Relaxed point defects in CuCd2AlS4 (Pmn21)

Each is one defect in a periodic cell, named by the atoms that it adds and removes. Nearby atoms may have rearranged, and its site needn't be the most stable one. Unless it was free, the lattice is the bulk crystal's, which may come from another functional.

Cd in place of one S atom (Al8Cd17Cu8S31, charge -1, atomic moments summing to 0.5 μB), relaxed in r2SCAN:
64
Lattice="7.8035 6.8515 -6.4768 7.8035 -6.8515 -6.4768 -7.8035 6.8515 -6.4768" pbc="T T T"
S 7.843 5.829 -18.435
Cu 4.046 5.92 -16.287
Al 7.814 5.714 -16.154
S 5.883 4.671 -15.574
S 9.75 4.676 -15.582
S 3.944 7.952 -15.231
Cd 1.847 4.702 -13.235
Al 4.054 0.997 -13.033
Cu 7.803 1.103 -13.021
Al 11.641 1.16 -13.019
Cd 5.767 4.623 -13.024
Cd 9.787 4.633 -13.039
Al 3.917 7.979 -12.976
Cd 2.03 11.49 -13.018
S 1.997 9.031 -12.353
Cd 1.722 2.118 -12.308
S 5.863 2.169 -12.316
S 9.75 2.181 -12.329
S 11.743 -0.878 -12.104
S 3.818 5.92 -12.071
S 7.785 5.761 -11.989
S 0.014 5.943 -11.955
Al 7.797 -1.051 -9.837
Cd -1.785 2.19 -9.752
Cd 5.73 2.225 -9.771
Cd 9.73 2.211 -9.779
Al 7.799 5.649 -9.754
Cu 3.834 5.791 -9.755
Cd -1.935 9.081 -9.831
Cd 1.927 9.082 -9.813
Cu 3.947 -1.044 -9.718
Cd 1.839 2.195 -9.706
Al 0.064 5.71 -9.706
S 9.789 -1.899 -9.346
S 5.94 -2.139 -9.081
S -1.868 4.652 -9.119
S 5.847 4.688 -9.111
S 9.728 4.668 -9.078
S 1.934 4.711 -8.939
S 7.74 0.976 -8.846
S -3.79 7.731 -8.817
S 0.007 7.791 -8.83
S 3.906 7.896 -8.788
Cd 9.786 -4.4 -8.656
S 3.854 0.991 -8.653
S -0.04 0.809 -8.591
Cu 7.203 -6.081 -6.66
Cd -1.904 4.507 -6.591
Cd 5.846 4.629 -6.574
Cd 5.923 -2.169 -6.54
Cu 7.807 1.119 -6.542
Al 3.847 1.17 -6.413
Cd 1.973 4.5 -6.378
Cu 0.157 1.067 -6.303
S 5.827 2.193 -5.874
S 5.715 -4.629 -5.82
S -1.95 2.097 -5.817
S 3.924 -0.945 -5.591
S -0.03 5.867 -5.606
S 2.032 2.144 -5.539
S -3.791 5.823 -5.547
Cu 3.927 -1.165 -3.321
Cd -1.917 2.277 -3.301
S -0.05 0.851 -2.352

Cd in place of one S atom (Al8Cd17Cu8S31, charge -3, atomic moments summing to 0.5 μB), loosely relaxed in r2SCAN:
64
Lattice="7.8035 6.8515 -6.4768 7.8035 -6.8515 -6.4768 -7.8035 6.8515 -6.4768" pbc="T T T"
S 7.764 5.928 -18.45
Al 7.761 5.703 -16.177
Cu 4.01 5.834 -16.232
S 9.711 4.676 -15.592
S 5.87 4.661 -15.499
S 3.947 7.939 -15.229
Cd 2.032 4.979 -13.17
Cu 8.084 1.031 -13.066
Cd 4.667 3.997 -13.072
Cd 1.931 11.67 -13.079
Al 11.727 1.177 -12.978
Cd 9.636 4.701 -13.029
Al 3.969 8.158 -12.971
Al 4.205 1.081 -12.939
S 1.998 9.187 -12.406
S 6.178 1.984 -12.281
S 9.875 2.232 -12.291
Cd 2.035 2.383 -12.284
S 11.741 -0.881 -12.077
S 7.509 5.587 -12.131
S 0.001 5.936 -11.966
S 3.925 6.281 -11.862
Al 7.67 5.584 -9.931
Cd 1.927 9.097 -9.863
Al 7.815 -1.087 -9.816
Cd -1.785 2.184 -9.778
Cd 5.738 2.164 -9.808
Cd 9.74 2.233 -9.755
Cd -1.987 9.104 -9.779
Cu 3.926 -1.098 -9.735
Cd 1.97 2.195 -9.714
Al 0.076 5.711 -9.713
Cu 3.827 5.824 -9.617
S 9.75 -2.03 -9.301
S -1.876 4.671 -9.164
S 5.937 -2.16 -9.092
S 5.786 4.592 -9.088
S 9.644 4.701 -9.143
S 1.922 4.726 -8.887
S 0.024 7.793 -8.857
S 7.778 0.94 -8.823
S 0.012 0.838 -8.665
S -3.821 7.748 -8.746
S 3.886 7.961 -8.741
S 3.916 0.911 -8.617
Cd 9.555 -4.549 -8.505
Cu 7.733 -5.744 -6.697
Cd 5.864 4.627 -6.555
Cd -1.897 4.652 -6.635
Cd 5.917 -2.235 -6.539
Cu 7.854 1.138 -6.519
Al 3.876 1.108 -6.389
Cu 0.134 0.885 -6.342
Cd 2.016 4.419 -6.332
S -1.856 2.245 -5.927
S 5.835 -4.679 -5.845
S 5.832 2.169 -5.84
S 3.902 -1.011 -5.591
S 2.016 2.039 -5.584
S -3.825 5.844 -5.557
S 0.051 5.832 -5.588
Cd -1.968 2.266 -3.412
Cu 3.882 -1.12 -3.311
S -0.236 0.731 -2.513

Cd in place of one Al atom (Al7Cd17Cu8S32, charge -1), loosely relaxed in r2SCAN:
64
Lattice="7.8035 6.8515 -6.4768 7.8035 -6.8515 -6.4768 -7.8035 6.8515 -6.4768" pbc="T T T"
S 7.803 5.833 -18.451
Al 7.801 5.719 -16.198
S 5.872 4.718 -15.549
S 9.732 4.72 -15.548
S 3.871 7.821 -15.195
Al 3.891 1.147 -12.97
Al 11.712 1.148 -12.97
Cd 1.968 4.608 -13.044
Cd 5.826 4.63 -13.01
Cd 9.78 4.63 -13.009
Al 3.893 7.984 -12.952
Cd 1.981 11.481 -12.99
Cu 7.797 1.131 -12.896
S 1.974 2.158 -12.314
S 5.788 2.19 -12.283
S 9.815 2.189 -12.285
S 1.979 9.029 -12.31
S 0.001 5.849 -12.217
S 3.902 -0.897 -12.027
S 11.704 -0.896 -12.027
S 7.803 5.829 -11.981
S 3.895 5.932 -12.029
Al 7.802 -1.154 -9.76
Cd -1.977 2.207 -9.753
Cd 1.971 2.206 -9.753
Cd 9.76 2.239 -9.752
Cd -1.928 9.105 -9.762
Cd 1.923 9.107 -9.758
Cu 3.911 -1.081 -9.738
Cu 11.695 -1.081 -9.738
Cd 5.842 2.239 -9.75
Cd 0 5.684 -9.711
Al 7.802 5.704 -9.728
Cu 3.977 5.782 -9.733
S 5.88 -2.191 -9.122
S 9.724 -2.191 -9.123
S 5.914 4.681 -9.054
S 9.69 4.68 -9.053
S -2.167 4.574 -9.008
S 2.167 4.574 -9.008
S 7.802 0.918 -8.862
S -0.003 0.92 -8.806
S 3.927 0.969 -8.719
S -3.901 7.867 -8.743
S 3.897 7.868 -8.743
S -0.002 7.986 -8.689
Cd 5.835 -2.243 -6.566
Cu 7.807 1.108 -6.562
Cu 7.801 -5.789 -6.487
Cu -0.002 1.057 -6.503
Al 3.907 1.132 -6.476
Cd -1.983 4.6 -6.526
Cd 1.982 4.6 -6.524
Cd 5.822 4.63 -6.515
S 5.826 -4.693 -5.837
S -1.982 2.137 -5.821
S 1.979 2.137 -5.82
S 5.822 2.177 -5.836
S 3.906 -0.919 -5.55
S -0.001 5.845 -5.535
Cu 3.82 -1.071 -3.252
Cd -1.935 2.204 -3.287
Cd 1.931 2.203 -3.286
S -0.002 0.898 -2.312

Al in place of one S atom (Al9Cd16Cu8S31, charge +1), relaxed in r2SCAN:
64
Lattice="7.8035 6.8515 -6.4768 7.8035 -6.8515 -6.4768 -7.8035 6.8515 -6.4768" pbc="T T T"
S 7.84 5.794 -18.419
Al 7.815 5.714 -16.157
S 9.745 4.707 -15.486
S 5.86 4.751 -15.517
S 3.887 7.827 -15.21
Al 11.723 1.09 -12.953
Al 3.862 1.187 -12.962
Cd 9.876 4.585 -12.952
Cd 5.728 4.685 -12.954
Cd 1.474 4.788 -12.983
Al 3.861 7.92 -12.963
Cd 2.005 11.498 -13.025
Cu 0.04 1.034 -12.931
Cu 7.808 1.157 -12.756
S 1.954 2.24 -12.338
S 5.778 2.219 -12.296
S 1.972 9.018 -12.268
S 9.855 2.168 -12.245
S 3.654 5.865 -12.065
S 3.873 -0.863 -12.011
S 7.847 5.779 -11.997
Al -1.217 6.487 -11.772
Al 7.794 -1.216 -9.814
Cu 11.66 -1.083 -9.759
Cd 1.897 2.27 -9.811
Cd 5.816 2.251 -9.779
Cu 3.822 5.773 -9.764
Cu 3.864 -1.028 -9.716
Cd -1.94 2.224 -9.719
Cd 9.767 2.234 -9.723
Al 7.809 5.696 -9.737
Cu -3.847 5.772 -9.728
Cd 1.945 9.108 -9.697
Cd -1.904 9.152 -9.558
Al -0.181 5.905 -9.521
S 5.835 -2.227 -9.255
S 1.771 4.754 -9.163
S 9.708 -2.166 -9.09
S 5.851 4.702 -9.092
S 9.741 4.691 -9.087
S 7.77 0.88 -8.903
S -1.984 4.639 -8.919
S 0.018 0.922 -8.784
S 3.872 1.048 -8.725
S 3.89 7.827 -8.728
S -3.904 7.861 -8.743
S 0.037 7.919 -8.549
Cd 6.537 -2.583 -6.846
Cu 7.875 1.383 -6.728
Cd 1.939 4.581 -6.615
Cd 5.883 4.716 -6.569
Cu 0.022 1.011 -6.49
Al 3.901 1.126 -6.49
Cd -2.023 4.55 -6.377
S 5.838 -4.78 -5.787
S -2.003 2.051 -5.84
S 2.007 2.131 -5.815
S 5.906 2.059 -5.746
S 4.248 -0.933 -5.571
S 0.002 5.834 -5.568
S 3.88 5.86 -5.58
Cd -1.938 2.12 -3.315
Cd 1.927 2.238 -3.254
S 0.011 0.878 -2.297

Al in place of one S atom (Al9Cd16Cu8S31, charge +3), relaxed in r2SCAN:
64
Lattice="7.8035 6.8515 -6.4768 7.8035 -6.8515 -6.4768 -7.8035 6.8515 -6.4768" pbc="T T T"
S 7.798 5.841 -18.415
Cu 3.891 5.725 -16.17
Al 7.808 5.68 -16.169
S 5.884 4.676 -15.507
S 9.751 4.725 -15.479
S 3.934 7.802 -15.197
Al 3.834 1.15 -12.966
Cd 5.79 4.652 -12.964
Cd 1.597 4.751 -12.988
Al 3.948 7.898 -12.955
Cd 1.903 11.528 -13.033
Cu -0.003 1.076 -12.897
Al 11.777 1.185 -12.934
Cd 9.858 4.649 -12.924
Cu 7.828 1.12 -12.423
S 5.809 2.151 -12.417
S 9.82 2.177 -12.319
S 1.947 2.259 -12.316
S 2 8.934 -12.28
S 3.828 -0.899 -11.996
S 11.763 -0.863 -11.977
S 7.813 5.795 -11.982
S 3.748 5.854 -12.032
Al 0.463 7.177 -12.034
Al 7.806 -1.266 -9.896
Cd 5.793 2.296 -9.904
Cd -1.894 2.116 -9.793
Cd 1.953 2.085 -9.792
Cd 9.885 2.261 -9.763
S 0.083 7.572 -9.766
Cu 3.931 -1.087 -9.704
Al 7.815 5.692 -9.734
Cu 3.921 5.761 -9.749
Cd 2.18 9.222 -9.664
Cd -2.01 9.118 -9.586
S 5.91 -2.198 -9.099
S 9.701 -2.192 -9.085
S 7.825 0.87 -9.103
S 5.883 4.672 -9.091
S 9.744 4.667 -9.069
Al 0.029 5.456 -9.062
S -1.97 4.598 -9.025
S 2.015 4.566 -9.012
S 0.02 0.871 -8.754
S 3.975 0.979 -8.706
S -3.903 7.787 -8.733
S 3.938 7.794 -8.702
Cu 6.732 1.145 -7.271
Cd 5.851 4.721 -6.572
Cd 6.205 -2.054 -6.542
Cu -0.034 1.021 -6.468
Al 3.811 1.09 -6.452
Cd -2.132 4.516 -6.434
Cd 2.147 4.52 -6.415
S 5.883 -4.561 -5.84
S -1.99 2.086 -5.772
S 1.92 2.09 -5.78
S 5.671 2.24 -5.752
S 0.003 5.733 -5.701
S 4.098 -0.964 -5.559
Cu 3.883 -1.103 -3.284
Cd -1.877 2.163 -3.221
Cd 1.918 2.188 -3.226
S 0.026 0.847 -2.249

Al in place of one S atom (Al9Cd16Cu8S31, charge -1), loosely relaxed in r2SCAN:
64
Lattice="7.8035 6.8515 -6.4768 7.8035 -6.8515 -6.4768 -7.8035 6.8515 -6.4768" pbc="T T T"
S 7.848 5.866 -18.418
Cu 3.998 5.869 -16.229
Al 7.801 5.711 -16.133
S 5.885 4.654 -15.554
S 9.749 4.688 -15.566
S 3.927 7.924 -15.205
Cd 1.71 4.51 -13.105
Al 3.925 1.019 -13.044
Cu 7.775 1.107 -12.968
Al 11.625 1.167 -12.98
Cd 5.725 4.613 -12.986
Cd 9.769 4.643 -13.024
Cd 2.065 11.53 -12.977
Al 3.892 7.955 -12.945
Al 1.771 2.082 -12.395
S 5.814 2.157 -12.323
S 9.736 2.193 -12.299
S 1.998 9.063 -12.33
S 11.726 -0.873 -12.052
S 3.762 5.899 -12.071
S 7.771 5.755 -11.941
S -0.024 6.034 -11.935
Cd 1.741 2.107 -9.876
Al 7.819 -1.09 -9.796
Cd 5.753 2.235 -9.788
Cu 3.833 5.781 -9.768
Cd -1.842 9.065 -9.822
Cd 1.962 9.085 -9.792
Cu 3.945 -1.027 -9.724
Cd -1.818 2.186 -9.719
Cd 9.735 2.235 -9.746
Al 0.067 5.718 -9.712
Al 7.823 5.679 -9.699
S 9.774 -2.004 -9.211
S 5.935 -2.14 -9.053
S -1.858 4.65 -9.098
S 5.871 4.714 -9.077
S 1.932 4.651 -9.019
S 9.753 4.689 -9.047
S -3.749 7.766 -8.857
S 7.754 0.959 -8.843
S 0.061 7.777 -8.78
S 3.83 1.034 -8.702
S 3.924 7.87 -8.748
S -0.064 0.803 -8.57
Cu 7.311 -5.954 -6.571
Cd -1.868 4.489 -6.568
Cd 5.941 -2.147 -6.51
Al 3.885 1.161 -6.469
Cu 7.819 1.187 -6.549
Cd 1.987 4.583 -6.493
Cd 5.846 4.671 -6.547
Cu 0.053 1.039 -6.286
S 5.815 2.229 -5.875
S 5.688 -4.607 -5.787
S -1.978 2.086 -5.759
S 2 2.163 -5.68
S 3.913 -0.924 -5.595
S -3.731 5.819 -5.554
S 0.005 5.856 -5.564
Cu 3.959 -1.151 -3.313
Cd -1.894 2.262 -3.229
Cd 2.089 2.336 -3.066
S 0.061 0.91 -2.281

Al in place of one S atom (Al9Cd16Cu8S31, charge -3), relaxed in r2SCAN:
64
Lattice="7.8035 6.8515 -6.4768 7.8035 -6.8515 -6.4768 -7.8035 6.8515 -6.4768" pbc="T T T"
Al 7.778 5.715 -16.215
S 5.858 4.674 -15.571
S 9.724 4.679 -15.63
S 3.951 7.944 -15.264
Cu 7.882 1.071 -13.059
Cd 9.806 4.614 -13.088
Al 11.66 1.164 -13.008
Cd 5.653 4.542 -13.016
Al 3.953 8.097 -13.013
Cd 1.996 11.641 -13.029
Al 3.959 1.1 -12.919
Cd 2.233 4.449 -12.758
S 2.009 9.121 -12.41
S 5.967 2.107 -12.35
S 9.779 2.182 -12.311
Al 1.78 1.984 -12.192
S 11.744 -0.878 -12.075
S 7.763 5.682 -12.082
S 7.818 -0.968 -12.016
S 0.124 5.923 -11.969
S -0.081 12.648 -12.006
S 4 6.151 -11.949
Cd 1.872 9.088 -9.873
Al 7.848 -1.118 -9.76
Cu 3.946 -1.039 -9.769
Cu 11.737 -1.013 -9.753
Cd 5.724 2.126 -9.835
Cd -1.77 2.182 -9.836
Cd 9.724 2.231 -9.758
Cd 1.866 2.454 -9.757
Al 7.718 5.601 -9.846
Cd -2.093 9.082 -9.816
Al 0.044 5.763 -9.733
Cu 3.862 5.823 -9.659
S 9.753 -2.071 -9.205
S -1.88 4.671 -9.183
S 5.924 -2.132 -9.06
S 5.806 4.584 -9.133
S 9.677 4.692 -9.111
S -0.059 7.841 -8.862
S 7.757 0.948 -8.837
S 1.907 4.858 -8.818
S -3.912 7.784 -8.762
S 3.851 7.961 -8.779
S -0.01 0.828 -8.684
S 3.797 0.995 -8.7
Cd 9.523 -4.504 -8.322
Cu 7.649 -5.82 -6.694
Cd -1.838 4.598 -6.659
Cd 5.801 4.565 -6.591
Cd 6.024 -2.214 -6.504
Al 3.846 1.12 -6.462
Cu 7.832 1.101 -6.535
Cu 0.132 0.996 -6.398
Cd 1.984 4.467 -6.253
S 5.748 -4.676 -5.883
S 5.811 2.132 -5.873
S -1.886 2.192 -5.917
S 3.956 -0.988 -5.622
S 2.015 2.069 -5.614
S -3.734 5.793 -5.583
Cd -1.998 2.316 -3.398
Cu 3.885 -1.083 -3.329
S -0.253 0.771 -2.523

Al in place of one S atom (Al9Cd16Cu8S31, charge +2, atomic moments summing to 0.6 μB), relaxed in r2SCAN:
64
Lattice="7.8035 6.8515 -6.4768 7.8035 -6.8515 -6.4768 -7.8035 6.8515 -6.4768" pbc="T T T"
Al 7.823 5.71 -16.162
S 9.75 4.696 -15.502
S 5.857 4.779 -15.505
S 3.869 7.837 -15.212
Al 11.724 1.112 -12.96
Al 3.862 1.173 -12.962
Cd 9.797 4.561 -12.984
Cd 1.666 4.703 -13.002
Al 3.857 7.943 -12.967
Cd 2.018 11.476 -13.037
Cu 0.023 0.994 -12.932
Cd 5.756 4.695 -12.946
Cu 7.804 1.148 -12.837
S 1.933 2.208 -12.326
S 5.783 2.213 -12.324
S 9.827 2.152 -12.271
S 1.954 9.006 -12.27
S 3.873 -0.869 -11.999
S 7.845 5.809 -11.992
S 3.705 5.892 -12.039
S 0.054 12.626 -11.945
Al -1.4 6.576 -11.698
Al 7.793 -1.19 -9.802
Cd 1.9 2.237 -9.793
Cd 5.829 2.236 -9.8
Cu -3.804 5.8 -9.773
Cu 3.896 -1.055 -9.704
Cu 11.647 -1.074 -9.75
Cd -1.94 2.179 -9.718
Cd 9.756 2.25 -9.74
Al 7.827 5.702 -9.734
Cu 3.879 5.778 -9.743
Cd 1.959 9.102 -9.711
Al -0.13 5.795 -9.496
Cd -1.95 9.203 -9.522
S 5.863 -2.212 -9.176
S 1.831 4.73 -9.169
S 9.703 -2.168 -9.082
S 5.879 4.68 -9.093
S 9.772 4.707 -9.1
S 7.777 0.891 -8.886
S -1.972 4.619 -8.95
S 0.02 0.91 -8.772
S 3.884 1.039 -8.739
S 3.898 7.834 -8.729
S -3.918 7.861 -8.744
S 0.007 7.864 -8.652
Cd 6.519 -2.536 -6.76
Cu 7.853 1.355 -6.701
Cd 1.95 4.602 -6.603
Cd 5.882 4.789 -6.59
Cu 0.013 1.037 -6.479
Al 3.86 1.144 -6.511
Cd -2.026 4.565 -6.385
S 5.85 -4.765 -5.784
S -2.008 2.077 -5.84
S 1.985 2.158 -5.819
S 5.876 2.031 -5.712
S 4.166 -0.934 -5.605
S -0.002 5.838 -5.561
S 3.882 5.886 -5.568
Cd -1.937 2.144 -3.314
Cd 1.904 2.224 -3.262
S -0.003 0.88 -2.29

Al in place of one S atom (Al9Cd16Cu8S31, charge -2, atomic moments summing to 0.4 μB), relaxed in r2SCAN:
64
Lattice="7.8035 6.8515 -6.4768 7.8035 -6.8515 -6.4768 -7.8035 6.8515 -6.4768" pbc="T T T"
Cu 3.98 5.879 -16.254
Al 7.805 5.718 -16.175
S 5.877 4.688 -15.557
S 9.743 4.678 -15.595
S 3.951 7.95 -15.246
Cd 9.781 4.618 -13.055
Al 3.934 1.005 -12.985
Cu 7.814 1.086 -13.009
Al 11.65 1.161 -13.007
Cd 1.87 4.523 -12.951
Cd 5.714 4.571 -13.002
Al 3.923 8.005 -12.991
Cd 2.029 11.559 -13.016
S 2.006 9.069 -12.372
Al 1.752 2.012 -12.325
S 5.862 2.123 -12.34
S 9.758 2.176 -12.316
S 11.731 -0.878 -12.078
S 7.768 5.739 -12.032
S 3.846 5.978 -12.045
S -0.017 12.633 -11.971
S 0.001 5.996 -11.943
Al 7.833 -1.088 -9.782
Cd -1.78 2.185 -9.783
Cd 5.732 2.19 -9.813
Cd 9.732 2.227 -9.765
Cd 1.88 2.351 -9.848
Al 7.775 5.649 -9.793
Cd -1.969 9.1 -9.833
Cd 1.92 9.084 -9.834
Cu 3.948 -1.033 -9.729
Al 0.042 5.751 -9.707
Cu 3.853 5.809 -9.746
S 9.776 -1.969 -9.191
S 5.938 -2.136 -9.059
S -1.872 4.655 -9.134
S 5.84 4.658 -9.127
S 9.711 4.687 -9.09
S 1.921 4.782 -8.909
S 7.748 0.97 -8.847
S -3.785 7.74 -8.815
S -0.006 7.824 -8.823
S 3.898 7.918 -8.779
S 0.029 0.852 -8.677
S 3.816 1.016 -8.694
Cd 9.745 -4.473 -8.559
Cu 7.462 -5.948 -6.61
Cu 7.812 1.158 -6.55
Cd -1.849 4.521 -6.606
Cd 5.812 4.621 -6.591
Cd 5.95 -2.191 -6.512
Cu 0.145 1.04 -6.38
Al 3.832 1.161 -6.45
Cd 1.983 4.485 -6.359
S -1.927 2.105 -5.853
S 5.801 2.188 -5.885
S 5.729 -4.652 -5.84
S 3.921 -0.953 -5.62
S 2.014 2.12 -5.575
S -3.739 5.774 -5.552
S 0.01 5.865 -5.556
Cu 3.918 -1.142 -3.337
Cd -1.935 2.291 -3.333
S -0.108 0.836 -2.409

Al in place of one Cu atom (Al9Cd16Cu7S32, charge +2), loosely relaxed in r2SCAN:
64
Lattice="7.8035 6.8515 -6.4768 7.8035 -6.8515 -6.4768 -7.8035 6.8515 -6.4768" pbc="T T T"
Al 7.801 5.71 -16.16
S 5.885 4.677 -15.576
S 9.718 4.677 -15.576
S 3.896 7.854 -15.215
Al 3.915 1.102 -12.99
Al 11.689 1.102 -12.991
Cd 5.848 4.631 -13.022
Cd 9.759 4.633 -13.022
Cd 1.951 4.722 -13.033
Al 3.9 7.988 -12.959
Cd 2.052 11.407 -13.043
Cu 7.804 1.09 -12.946
S 1.896 2.151 -12.309
S 5.784 2.176 -12.319
S 9.822 2.178 -12.32
S 1.974 9.005 -12.298
S 7.802 -0.995 -11.985
S 3.887 -0.915 -12.02
S 11.72 -0.915 -12.021
S 7.803 5.846 -11.95
S -0.001 5.856 -11.957
S 3.912 5.927 -12.038
S -0.001 12.698 -12.023
Cd 5.871 2.199 -9.776
Cd 9.731 2.199 -9.776
Cd -1.922 9.057 -9.752
Cd 1.918 9.057 -9.751
Cu 3.893 -1.072 -9.72
Al 7.802 -1.131 -9.741
Cu 11.713 -1.072 -9.721
Cd -1.941 2.252 -9.657
Cd 1.934 2.252 -9.655
Al 7.802 5.628 -9.715
Al -0.002 5.712 -9.705
Cu 3.902 5.774 -9.747
S 5.88 -2.157 -9.074
S 9.724 -2.157 -9.073
S -1.935 4.699 -9.069
S 1.932 4.699 -9.069
S 5.867 4.667 -9.085
S 9.738 4.667 -9.085
S -0.004 0.905 -8.779
S 7.801 0.906 -8.787
S -0.002 7.756 -8.763
S 3.918 7.846 -8.75
S 3.902 1.002 -8.739
S -3.922 7.846 -8.749
Cd 5.852 -2.126 -6.557
Cd 5.751 4.556 -6.567
Al 7.801 -5.806 -6.483
Cu 0 1.069 -6.465
Al 3.9 1.137 -6.483
Cu 7.802 1.072 -6.493
Cd -1.957 4.627 -6.517
Cd 1.956 4.628 -6.517
S 5.903 -4.699 -5.833
S -1.976 2.163 -5.832
S 1.973 2.164 -5.832
S 5.826 2.153 -5.822
S 3.891 -0.924 -5.561
Cu 3.899 -1.076 -3.269
Cd -2.002 2.28 -3.313
Cd 1.997 2.28 -3.312
S -0.002 0.906 -2.275

Al in place of one Cd atom (Al9Cd15Cu8S32, charge +1), loosely relaxed in r2SCAN:
64
Lattice="7.8035 6.8515 -6.4768 7.8035 -6.8515 -6.4768 -7.8035 6.8515 -6.4768" pbc="T T T"
S 7.826 5.841 -18.47
Al 7.86 5.717 -16.229
S 5.932 4.72 -15.555
S 9.745 4.69 -15.527
S 3.923 7.849 -15.219
Cu 7.823 1.051 -12.984
Al 11.697 1.133 -12.976
Cd 1.954 4.603 -12.978
Cd 5.841 4.641 -13.005
Cd 9.756 4.618 -12.969
Al 3.901 7.984 -12.961
Cd 1.977 11.463 -13.035
Cu 0.02 1.095 -12.918
Al 3.926 1.133 -12.904
S 5.85 2.173 -12.323
S 9.783 2.16 -12.309
S 1.978 9.013 -12.317
S 3.902 -0.925 -12.024
S 11.71 -0.919 -12.035
S 2.002 2.148 -12.034
S -0.014 5.825 -11.992
S 3.886 5.923 -12.026
S 7.798 5.883 -11.991
Cd 9.738 2.213 -9.755
Cd -1.963 2.256 -9.781
Cd 5.896 2.25 -9.792
Al -0.03 5.643 -9.755
Cd 1.942 9.076 -9.769
Al 7.791 -1.155 -9.725
Cu 11.708 -1.084 -9.731
Cu 3.87 -0.997 -9.724
Al 1.94 2.207 -9.724
Cu 3.875 5.696 -9.724
Al 7.805 5.734 -9.728
Cd -1.91 9.07 -9.743
S 5.841 -2.147 -9.087
S 1.889 4.44 -9.128
S -1.961 4.692 -9.067
S 5.893 4.684 -9.07
S 9.727 4.692 -9.101
S 9.718 -2.173 -9.04
S 0.157 1.034 -8.904
S 7.778 0.903 -8.795
S 3.75 1.161 -8.82
S 0.034 7.69 -8.808
S 3.879 7.796 -8.753
S -3.92 7.912 -8.684
Cd 5.811 -2.228 -6.543
Cu 0.016 1.105 -6.55
Cu 7.796 1.067 -6.49
Al 3.865 1.179 -6.49
Cd -1.964 4.607 -6.513
Cd 1.984 4.619 -6.516
Cd 5.849 4.623 -6.522
S 5.815 -4.681 -5.844
S -1.971 2.148 -5.838
S 1.96 2.182 -5.818
S 5.803 2.164 -5.842
S 3.893 -0.876 -5.58
S 0.01 5.826 -5.508
Cu 3.881 -1.011 -3.255
Cd -1.961 2.218 -3.276
Cd 1.913 2.233 -3.275
S -0.005 0.928 -2.276
